Relaxed structures: amorphous Zn56In23Sn21 oxide

A learned potential made each cell by melting and quenching, and DFT then relaxed it at 0 K.

A cell of the glass, with its volume free (In10O57Sn9Zn24), relaxed in r2SCAN+rVV10:
100
Lattice="10.7233 0 0 0 10.7233 0 0 0 10.7233" pbc="T T T"
Sn 4.297 7.055 0.21
O 3.226 8.79 0.296
O 7.796 9.605 0.346
In 6.621 3.837 0.428
Zn 1.507 9.58 0.552
O 8.499 7.114 0.66
O 5.106 0.046 0.806
In 9.398 5.262 0.903
O 7.385 1.853 1.179
O 3.151 5.865 1.344
Zn 3.293 3.935 1.356
Sn 9.423 8.806 1.383
Zn 0.743 1.31 1.643
O 5.525 7.911 1.626
Zn 6.428 9.61 1.771
O 5.129 3.396 1.878
Zn 5.498 1.505 1.995
O 7.359 4.939 2.198
Zn 3.748 9.745 2.208
O 1.937 10.599 2.237
O 9.788 10.64 2.175
O 0.393 7.985 2.337
Zn 6.944 6.847 2.38
O 10.131 2.545 2.462
O 2.049 2.875 2.455
O 10.463 5.336 2.587
Zn 2.004 6.684 2.598
Sn 8.535 1.346 2.863
O 8.422 7.989 3.097
O 3.014 8.237 3.32
O 4.579 0.501 3.384
O 7.201 10.52 3.358
Sn 0.589 3.807 3.629
Sn 6.008 4.248 3.646
Zn 1.342 9.326 3.604
O 7.308 2.586 3.859
In 10.101 6.904 3.956
In 3.124 1.777 4.072
O 5.835 6.381 4.12
O 4.194 3.684 4.314
O 1.6 5.562 4.256
Zn 4.274 7.545 4.527
Zn 8.402 9.356 4.487
O 10.387 9.039 4.868
Zn 5.763 10.58 4.898
O 9.916 4.18 5.027
O 2.1 10.636 5.005
O 9.271 1.291 5.078
O 1.606 2.762 5.167
O 6.807 4.37 5.512
Sn 8.33 3.113 5.656
In 3.045 4.737 5.695
Zn 7.077 6.246 5.715
O 8.976 6.697 5.706
In 0.129 0.171 5.787
O 4.63 9.164 5.775
O 4.525 1.102 6.057
O 7.296 9.634 6.074
O 3.637 6.679 6.268
Zn 10.406 5.35 6.666
O 7.142 1.86 6.764
Sn 3.13 10.529 6.752
Zn 9.508 8.129 6.925
Zn 1.275 2.749 7.128
O 1.514 4.739 7.189
O 4.077 3.587 7.262
O 1.344 0.743 7.417
O 8.947 4.114 7.429
In 5.078 7.884 7.389
Sn 7.923 0.161 7.493
O 6.227 6.135 7.55
O 9.741 9.999 7.474
O 0.388 7.146 7.565
Zn 2.255 7.267 7.573
Sn 5.288 2.01 7.732
O 3.194 9.019 8.051
Zn 7.925 5.507 8.457
O 3.716 0.955 8.616
O 8.54 7.369 8.566
O 6.276 0.216 8.687
In 4.796 4.862 8.721
O 0.631 2.979 8.989
Zn 9.423 3.019 9.023
O 8.88 1.136 9.078
O 3.276 6.345 9.14
Zn 10.617 0.068 9.173
O 6.011 3.132 9.214
In 1.66 4.847 9.36
Zn 10.355 7.377 9.405
O 5.486 8.22 9.455
Zn 2.295 1.944 9.664
In 4.424 10.039 9.733
Zn 7.344 7.946 9.984
O 3.168 3.606 10.142
O 8.4 4.311 10.102
Zn 7.428 0.675 10.379
O 0.247 5.847 10.376
O 10.57 9.051 10.391
O 1.162 0.688 10.507
O 5.695 5.647 10.465

A cell of the glass, with its volume free (In10O57Sn9Zn24), relaxed in r2SCAN+rVV10:
100
Lattice="10.7232 0 0 0 10.7232 0 0 0 10.7232" pbc="T T T"
O 7.864 2.204 0.149
Zn 5.94 5.953 0.171
O 2.919 10.537 0.194
O 10.398 0.895 0.314
O 1.819 8.149 0.258
In 9.05 5.75 0.493
O 5.618 10.653 0.458
Zn 3.405 3.403 0.846
Zn 6.331 3.114 0.945
In 6.397 8.747 0.993
Zn 1.568 1.012 1.118
O 4.593 7.455 1.117
Zn 9.403 10.135 1.146
O 2.855 5.205 1.19
Sn 9.448 2.515 1.38
Zn 3.241 8.959 1.413
O 7.393 6.853 1.474
O 5.58 4.813 1.905
O 10.443 6.159 1.975
Zn 0.775 7.708 1.978
Zn 4.704 0.745 2.08
O 8.378 4.261 2.105
O 3.472 2.278 2.463
O 8.879 0.934 2.612
O 6.127 2.003 2.63
O 0.26 2.959 2.574
Sn 3.884 6.099 2.632
O 10.11 9.073 2.573
O 4.152 9.782 2.938
O 1.494 0.449 3.011
O 6.932 9.398 2.995
Sn 7.139 5.585 3.097
Zn 10.361 4.713 3.159
O 2.414 7.375 3.22
Zn 4.938 3.238 3.495
Zn 7.16 0.684 3.587
Zn 1.92 2.462 3.627
Zn 8.555 8.542 3.697
In 10.358 0.131 3.879
O 5.405 6.806 3.898
O 3.746 4.658 4.121
Zn 5.499 8.821 4.208
O 8.246 6.771 4.37
In 2.707 10.028 4.394
O 6.438 4.43 4.612
O 9.542 4.391 4.837
O 1.123 8.894 5.069
Zn 1.929 7.169 5.196
O 8.91 9.872 5.225
O 6.304 0.449 5.362
O 3.294 1.03 5.4
O 1.341 3.187 5.352
Sn 4.927 5.529 5.627
O 0.262 0.751 5.812
O 8.395 2.035 5.751
O 4.404 9.03 5.839
Zn 10.159 2.789 5.851
Sn 9.142 5.94 5.983
Zn 7.1 3.372 6.14
O 3.156 6.195 6.29
Zn 4.73 0.296 6.422
Zn 1.976 4.67 6.416
O 0.439 6.061 6.389
In 10.589 9.505 6.6
Sn 7.833 0.353 6.679
In 1.924 1.669 6.793
O 5.957 6.797 6.85
O 5.418 4.035 7.003
O 9.177 7.641 7.177
O 8.16 4.768 7.309
O 6.87 9.494 7.594
Sn 5.135 8.439 7.722
O 2.566 3.367 7.863
O 10.28 2.634 8.087
O 1.031 8.643 8.085
O 9.267 10.274 8.1
O 7.272 1.56 8.295
Zn 6.458 5.572 8.312
O 4.223 10.485 8.281
In 0.2 6.83 8.39
O 1.464 0.481 8.453
Zn 4.347 3.688 8.653
O 3.578 8.01 8.872
Sn 8.209 8.532 8.855
In 8.414 3.293 8.993
Zn 10.386 0.857 9.076
Sn 2.368 9.579 9.224
O 1.438 5.538 9.273
In 1.013 3.537 9.405
O 4.691 5.437 9.467
O 6.412 7.742 9.451
O 9.482 7.286 9.832
Zn 4.322 0.896 9.945
Zn 7.065 0.631 10.026
O 7.413 4.92 9.958
In 3.034 6.473 10.231
O 4.884 2.697 10.311
O 9.948 3.869 10.551
O 8.057 9.67 10.577
O 2.081 2.407 10.652

A cell of the glass, with its volume free (In10O57Sn9Zn24), relaxed in r2SCAN+rVV10:
100
Lattice="10.7713 0 0 0 10.7713 0 0 0 10.7713" pbc="T T T"
Zn 9.746 7.153 0.003
O 8.208 0.551 0.43
Zn 4.089 5.798 0.362
O 10.2 5.388 0.477
Zn 10.07 1.181 0.694
O 5.856 1.71 0.656
Zn 1.823 2.601 0.652
Sn 1.038 9.623 1.18
O 1.895 0.739 1.29
O 7.198 8.75 1.317
O 4.526 10.303 1.409
Sn 6.486 10.668 1.365
In 1.227 5.808 1.472
O 0.05 7.857 1.452
Zn 3.874 8.401 1.542
In 5.68 3.501 1.73
O 2.124 3.886 1.938
In 9.113 4.227 1.881
O 2.974 6.678 1.968
O 5.386 5.543 2.117
O 10.026 2.388 2.306
Zn 8.955 8.781 2.322
Zn 6.493 7.175 2.433
O 10.194 10.272 2.522
In 3.269 0.768 2.9
O 7.414 3.975 3.035
O 2.359 9.452 2.97
O 10.66 5.161 3.111
O 4.817 2.172 3.15
O 7.136 0.268 3.251
O 4.945 7.985 3.334
O 8.15 7.448 3.476
In 9.067 1.168 3.644
In 1.156 3.444 3.742
In 3.951 5.876 3.707
Zn 9.875 6.598 4.102
O 1.642 1.329 4.237
In 0.781 10.017 4.248
O 4.386 0.012 4.64
O 2.867 4.346 4.602
Sn 5.961 1.305 4.664
O 0.075 8.1 4.802
Sn 3.896 8.85 4.779
O 7.853 2.15 4.991
Sn 7.245 4.18 5.131
O 2.907 7.151 5.092
O 9.977 0.187 5.269
O 5.911 5.815 5.262
Zn 7.306 7.271 5.295
O 10.623 3.154 5.352
O 8.691 5.649 5.418
O 5.595 3.087 5.594
O 2.267 9.618 5.888
Zn 0.523 1.541 6.025
Zn 3.733 3.46 5.965
Sn 1.347 7.802 6.357
O 5.082 8.312 6.372
O 6.489 0.4 6.45
Zn 9.136 9.825 6.535
In 10.03 4.564 6.738
O 0.868 5.912 6.702
O 7.747 8.505 6.762
Zn 5.073 6.354 7.039
Zn 3.038 0.241 7.14
O 8.075 3.682 7.061
Zn 7.788 1.727 7.228
O 3.575 2.112 7.32
O 10.591 8.601 7.539
O 1.171 0.712 7.605
Sn 5.984 9.632 7.569
O 3.915 4.731 7.742
O 2.66 7.361 7.931
Zn 8.929 7.381 7.952
O 8.953 0.337 8.075
O 0.82 3.867 8.217
Sn 2.078 5.452 8.296
O 9.322 5.556 8.541
O 6.419 6.451 8.455
O 4.115 10.083 8.467
Zn 0.1 10.248 8.573
O 6.415 2.578 8.653
Zn 1.42 2.139 8.82
Sn 4.483 3.013 8.924
In 7.332 4.668 8.868
Zn 3.552 8.313 9.311
O 6.568 9.758 9.434
O 8.553 8.049 9.75
Zn 8.528 10.038 9.721
Zn 10.171 4.134 9.761
O 3.102 1.974 9.968
Zn 6.592 7.827 10.071
Zn 7.374 2.045 10.272
O 0.186 2.456 10.336
O 2.239 5.546 10.255
Zn 3.559 0.122 10.491
O 5.056 4.218 10.455
O 10.578 10.244 10.457
O 8.187 3.78 10.642
O 4.782 7.568 10.641
O 2.524 9.163 10.725

A cell of the glass, with its volume free (In10O57Sn9Zn24), relaxed in r2SCAN+rVV10:
100
Lattice="10.76 0 0 0 10.76 0 0 0 10.76" pbc="T T T"
Zn 0.082 2.06 0.008
O 6.734 3.42 0.1
O 7.853 9.544 0.138
O 5.819 0.912 0.246
O 7.133 6.231 0.415
O 9.129 1.329 0.5
Zn 3.6 7.672 0.522
O 3.72 2.828 0.57
In 8.352 4.521 0.609
O 4.458 5.872 0.579
In 2.232 10.275 0.568
Zn 0.427 5.58 0.653
Zn 8.353 7.758 0.7
Zn 6.038 9.886 0.912
O 0.415 9.51 1.178
O 4.119 9.465 1.327
O 1.307 1.301 1.369
Zn 9.362 10.241 1.386
O 2.022 4.535 1.506
In 5.495 2.488 1.667
Zn 5.739 5.779 2.029
O 2.277 7.525 1.986
Zn 8.989 2.039 2.309
Sn 2.363 2.658 2.296
O 9.031 8.369 2.412
O 8.763 3.919 2.584
O 0.166 6.084 2.564
In 0.355 8.181 2.742
O 7.016 1.83 2.952
O 6.38 9.544 3.015
Sn 2.37 5.906 3.116
Zn 4.47 8.709 3.15
O 3.97 1.802 3.175
O 5.476 4.122 3.228
O 9.199 0.408 3.327
O 7.211 6.13 3.338
O 4.403 6.636 3.442
Zn 9.486 5.438 3.668
O 2.405 4.057 3.93
Zn 7.31 3.502 3.951
In 7.711 8.042 3.988
Sn 7.221 0.291 4.204
O 1.423 1.587 4.218
O 3.208 9.46 4.358
Zn 0.021 0.325 4.454
Zn 4.186 3.409 4.58
O 0.443 9.134 4.634
Sn 5.769 5.844 4.876
O 1.784 6.75 4.868
In 3.374 0.655 5.001
O 10.226 4.4 5.134
O 5.482 0.494 5.34
O 9.314 7.082 5.261
O 8.03 9.624 5.396
O 6.198 7.639 5.51
In 1.236 3.248 5.593
O 7.065 4.428 5.586
O 7.715 1.632 5.786
Sn 2.152 8.526 5.775
O 4.385 4.934 5.96
O 3.281 2.439 6.123
Zn 0.273 6.048 6.11
Sn 9.738 8.851 6.243
Zn 8.687 4.742 6.383
O 10.415 10.751 6.466
Zn 9.252 1.512 6.908
O 2.569 10.258 6.923
O 1.642 4.823 6.994
O 3.476 7.757 7.145
O 0.613 7.896 7.13
Sn 6.357 0.818 7.152
O 0.095 2.458 7.215
Zn 3.188 5.878 7.33
Zn 6.674 8.172 7.287
Zn 4.452 3.517 7.366
O 9.727 5.332 7.806
O 5.669 9.809 7.814
O 8.595 8.514 7.904
In 1.185 0.696 8.106
O 5.369 2.121 8.249
O 6.878 6.334 8.181
O 7.994 0.893 8.427
Sn 3.843 9.236 8.519
In 0.51 4.154 8.668
Zn 8.709 6.658 8.727
O 4.211 4.905 8.806
O 0.045 10.045 9.214
Zn 8.836 10.009 9.245
In 0.603 7.921 9.329
O 1.428 2.378 9.432
O 3.15 0.187 9.462
Sn 5.635 6.099 9.683
O 5.025 8.015 9.706
O 1.505 5.782 9.754
Zn 4.337 1.643 9.865
O 2.449 8.535 9.9
Zn 7.443 1.656 10.192
O 9.784 6.988 10.351
Zn 3.069 4.595 10.517
O 10.174 4.005 10.623

A cell of the glass, with its volume free (In10O57Sn9Zn24), relaxed in r2SCAN+rVV10:
100
Lattice="10.7849 0 0 0 10.7849 0 0 0 10.7849" pbc="T T T"
O 1.661 0.666 0.095
O 7.431 1.074 0.22
In 2.348 7.406 0.163
O 4.67 0.907 0.417
O 9.969 2.662 0.566
O 1.829 3.232 0.861
O 6.712 3.598 0.934
Sn 5.322 5.072 0.895
O 1.132 5.804 0.855
Zn 7.571 7.08 0.946
Sn 9.828 9.222 0.969
In 6.508 10.204 1.043
O 3.797 6.398 1.252
Sn 3.106 10.411 1.3
Zn 8.56 3.674 1.547
Sn 0.711 1.689 1.604
O 8.745 5.681 1.802
Zn 4.507 2.142 2.126
O 8.088 9.422 2.109
O 0.188 10.529 2.115
O 4.321 3.986 2.242
In 2.437 4.78 2.244
Zn 10.538 6.207 2.173
O 6.186 6.537 2.245
O 2.423 8.674 2.235
O 4.858 9.732 2.367
O 2.736 1.192 2.505
O 10.434 8.064 2.542
In 4.377 7.628 2.917
O 0.277 2.123 3.498
O 8.32 3.678 3.501
O 0.676 5.048 3.568
Sn 0.928 9.219 3.647
O 5.483 1.637 3.67
In 7.636 5.812 3.693
O 3.334 5.959 3.962
Zn 4.522 10.679 4.11
Zn 7.353 2.125 4.196
Zn 10.158 3.664 4.224
Zn 8.429 9.388 4.167
Zn 1.908 1.568 4.427
O 2.393 10.322 4.569
O 8.088 0.447 4.812
O 8.173 7.518 4.788
O 4.949 8.02 4.872
O 6.196 5.054 4.966
O 0.989 7.714 5.041
O 10.313 9.835 5.021
Sn 1.716 5.901 5.137
O 2.788 3.157 5.207
In 4.723 2.594 5.566
In 9.858 0.975 5.875
Sn 4.827 6.174 5.859
O 4.547 0.448 5.956
O 9.585 3.065 5.978
O 6.706 2.444 6.111
O 1.103 1.345 6.394
Zn 5.555 9.086 6.397
O 0.787 4.89 6.519
Zn 10.742 8.57 6.484
O 2.992 6.44 6.612
Zn 7.82 7.434 6.724
In 2.627 10.684 6.742
Zn 6.801 4.188 6.811
Zn 1.724 3.133 6.932
Zn 7.072 0.736 6.954
O 4.76 4.376 7.045
O 7.238 9.565 7.135
O 5.884 7.134 7.299
In 9.805 4.497 7.404
O 8.021 5.495 7.435
O 4.095 9.239 7.692
O 1.357 9.256 7.745
O 8.997 0.75 7.82
O 9.483 7.96 7.764
Zn 2.716 7.842 7.894
Zn 8.659 9.617 8.529
O 3.056 0.879 8.626
O 5.872 1.099 8.618
Zn 3.606 4.802 8.587
O 1.911 3.707 8.814
O 7.758 3.202 9.129
Zn 5.427 7.428 9.18
Sn 4.573 10.465 9.219
O 3.485 6.675 9.281
Zn 7.873 5.134 9.429
O 9.96 5.191 9.405
Zn 10.076 7.164 9.448
Zn 1.076 10.087 9.525
In 9.064 1.581 9.747
Zn 2.725 2.293 9.96
Sn 6.142 2.4 10.128
O 4.564 3.728 10.106
O 5.913 9.178 10.066
O 9.851 10.446 10.089
O 6.437 6.091 10.28
Zn 0.686 4.33 10.359
O 3.208 9.34 10.404
O 0.554 8.329 10.453
O 8.669 8.035 10.553

A cell of the glass, with its volume free (In10O58Sn9Zn25), relaxed in r2SCAN+rVV10:
102
Lattice="10.766 0 0 0 10.766 0 0 0 10.766" pbc="T T T"
Zn 8.396 8.036 0.015
In 7.895 4.978 0.054
O 9.656 3.906 0.327
O 1.69 3.991 0.348
Sn 0.241 5.408 0.291
Zn 7.481 0.075 0.539
O 9.61 0.399 0.632
Zn 5.006 9.53 0.566
O 7.379 2.052 0.814
Zn 5.546 2.899 0.802
O 9.352 6.524 0.98
O 3.823 8.046 1.11
In 4.949 6.158 1.341
O 6.43 4.577 1.438
O 0.675 9.19 1.537
O 3.962 2.084 1.598
In 1.899 2.318 1.579
O 5.992 10.529 1.903
O 0.941 6.316 2.025
O 8.773 8.985 2.004
Zn 2.457 8.889 2.323
O 6.45 7.144 2.421
O 3.718 4.998 2.54
Sn 10.244 7.618 2.535
Sn 10.155 10.609 2.56
Zn 7.788 2.377 2.708
O 0.76 1.282 2.949
Zn 7.493 5.548 2.949
O 8.747 4.014 3.081
In 6.937 9.055 3.077
In 4.744 0.956 3.228
O 3.099 10.434 3.323
O 8.59 0.704 3.453
O 6.011 2.534 3.722
In 2.213 5.835 3.677
Zn 4.786 4.164 3.894
O 9.415 6.465 3.977
O 2.286 7.854 4.019
O 10.505 9.088 4.019
O 0.874 4.406 4.493
O 5.601 10.129 4.48
Zn 1.917 0.725 4.628
O 6.469 5.066 4.562
Sn 9.677 4.521 4.747
Zn 3.763 9.096 4.734
O 3.347 2.164 4.975
O 7.476 8.254 5.006
Zn 9.284 1.107 5.207
O 3.545 5.228 5.305
Zn 6.789 3.323 5.36
Zn 6.274 6.687 5.441
Zn 1.091 8.637 5.54
Zn 9.201 7.567 5.6
O 0.349 1.094 5.747
O 8.694 2.968 5.716
Zn 2.335 3.718 5.775
O 4.815 7.9 5.896
O 2.487 9.904 6.032
Sn 6.492 9.662 6.198
O 8.046 0.225 6.457
O 9.202 5.598 6.485
Zn 4.27 1.676 6.604
O 10.304 8.436 6.903
O 5.919 2.755 7.019
Sn 3.804 6.434 6.993
O 1.845 7.034 6.971
O 1.173 3.591 7.268
O 5.912 5.817 7.331
O 5.164 10.754 7.26
Sn 0.759 1.673 7.597
Zn 7.908 2.167 7.563
O 7.308 8.585 7.675
Zn 10.3 4.434 7.776
O 2.737 1.251 7.929
Zn 7.903 5.871 7.949
O 3.56 4.605 7.957
In 3.305 9.83 7.952
In 8.953 9.864 8.096
O 9.763 2.624 8.323
O 10.675 0.172 8.534
Sn 5.471 4.154 8.538
Sn 0.504 7.47 8.467
O 4.211 7.832 8.543
O 7.462 3.986 8.942
Zn 5.851 0.664 9.053
O 7.773 0.757 9.115
O 10.159 5.837 9.074
Zn 6.083 7.914 9.056
O 1.804 8.954 9.196
O 9.896 8.617 9.632
O 4.993 2.478 9.658
O 7.421 6.636 9.684
Zn 2.862 4.735 9.783
O 4.284 10.49 9.826
Zn 3.317 1.459 9.894
O 1.681 6.406 9.938
Zn 3.072 7.732 10.15
In 9.112 2.1 10.248
O 4.7 5.323 10.191
In 0.525 10.163 10.382
O 6.796 9.16 10.5
O 1.602 1.159 10.654
